Relaxed surfaces of Cu6Si (R-3m)

Miller indices refer to the conventional cell with roughly a = 4.1 Å, c = 17.5 Å. A slab's termination, or an adsorbate's site, needn't be the most stable one. Unless it was free, the lattice is the bulk crystal's, which may come from another functional.

A (10-17) slab with H added as an adsorbate (48 Cu, 1 H and 8 Si atoms), relaxed in RPBE with the first 28 atoms held:
57
Lattice="8.2605 0 0 -2.0651 10.222 0 0 0 20.4019" pbc="T T F"
Cu 2.205 1.757 5.789
Cu 6.336 1.757 5.789
Si 0.139 3.051 5.813
Si 4.269 3.051 5.813
Cu 0.146 5.751 5.775
Cu 4.276 5.751 5.775
Cu 0.145 0.128 5.856
Cu 4.275 0.128 5.856
Cu 2.21 4.366 5.886
Cu 6.34 4.366 5.886
Cu 0.159 8.618 5.912
Cu 4.289 8.618 5.912
Cu 2.216 7.086 6.085
Cu 6.346 7.086 6.085
Cu 2.248 0.097 7.698
Cu 6.378 0.097 7.698
Cu 0.165 1.607 7.837
Cu 4.295 1.607 7.837
Cu 2.259 8.83 7.817
Cu 6.39 8.83 7.817
Cu 2.235 3.012 8.047
Cu 6.365 3.012 8.047
Cu 0.17 4.384 7.981
Cu 4.301 4.384 7.981
Cu 0.157 7.16 7.972
Cu 4.288 7.16 7.972
Si 2.215 5.7 8.119
Si 6.345 5.7 8.119
Si -0.149 8.895 9.71
Si 3.98 8.914 9.748
Cu 1.923 1.338 9.898
Cu 6.031 1.349 9.851
Cu 6.042 10.213 9.928
Cu 3.979 2.787 10.01
Cu 1.893 7.478 9.962
Cu 6.019 7.479 9.976
Cu 1.897 10.178 10.027
Cu -0.162 2.758 10.085
Cu -0.204 5.829 10.087
Cu 3.916 5.778 10.102
Cu 1.861 4.283 10.195
Cu 6.015 4.297 10.184
Cu 3.907 7.563 11.802
Cu -0.252 7.525 11.852
Cu 5.901 0.03 12.027
Cu 3.919 4.182 12.034
Cu -0.214 4.317 12.028
Cu 1.878 5.963 11.984
Cu 5.926 5.962 11.983
Si -0.228 1.291 12.091
Si 3.916 1.456 12.079
Cu 1.79 2.642 12.12
Cu 6.036 2.646 12.101
Cu 1.878 0.047 12.153
Cu 5.939 8.923 12.157
Cu 1.829 8.799 12.301
H 0.227 8.77 12.983

A (10-17) slab (48 Cu and 8 Si atoms), relaxed in RPBE with the first 28 atoms held:
56
Lattice="8.2605 0 0 -2.0651 10.222 0 0 0 20.4019" pbc="T T F"
Cu 2.205 1.757 5.789
Cu 6.336 1.757 5.789
Si 0.139 3.051 5.813
Si 4.269 3.051 5.813
Cu 0.146 5.751 5.775
Cu 4.276 5.751 5.775
Cu 0.145 0.128 5.856
Cu 4.275 0.128 5.856
Cu 2.21 4.366 5.886
Cu 6.34 4.366 5.886
Cu 0.159 8.618 5.912
Cu 4.289 8.618 5.912
Cu 2.216 7.086 6.085
Cu 6.346 7.086 6.085
Cu 2.248 0.097 7.698
Cu 6.378 0.097 7.698
Cu 0.165 1.607 7.837
Cu 4.295 1.607 7.837
Cu 2.259 8.83 7.817
Cu 6.39 8.83 7.817
Cu 2.235 3.012 8.047
Cu 6.365 3.012 8.047
Cu 0.17 4.384 7.981
Cu 4.301 4.384 7.981
Cu 0.157 7.16 7.972
Cu 4.288 7.16 7.972
Si 2.215 5.7 8.119
Si 6.345 5.7 8.119
Si -0.149 8.886 9.801
Si 3.985 8.901 9.781
Cu 8.104 0.002 9.9
Cu 1.914 1.367 9.855
Cu 6.033 1.361 9.858
Cu 1.911 7.44 9.924
Cu 6.03 7.446 9.935
Cu 1.9 10.206 9.944
Cu 3.98 2.781 10.041
Cu -0.154 2.768 10.091
Cu -0.193 5.791 10.074
Cu 3.939 5.772 10.098
Cu 1.884 4.291 10.21
Cu 6.022 4.287 10.204
Cu -0.176 7.492 11.843
Cu 3.975 7.524 11.823
Cu 1.927 0.014 12.021
Cu 6.005 0.011 12.028
Cu 3.969 4.215 12.044
Cu -0.158 4.304 12.045
Cu 1.911 5.997 11.997
Cu 6.006 5.976 11.994
Si -0.158 1.284 12.092
Si 3.974 1.369 12.079
Cu 1.875 2.617 12.114
Cu 6.07 2.62 12.115
Cu 1.896 8.817 12.143
Cu 6.037 8.878 12.124
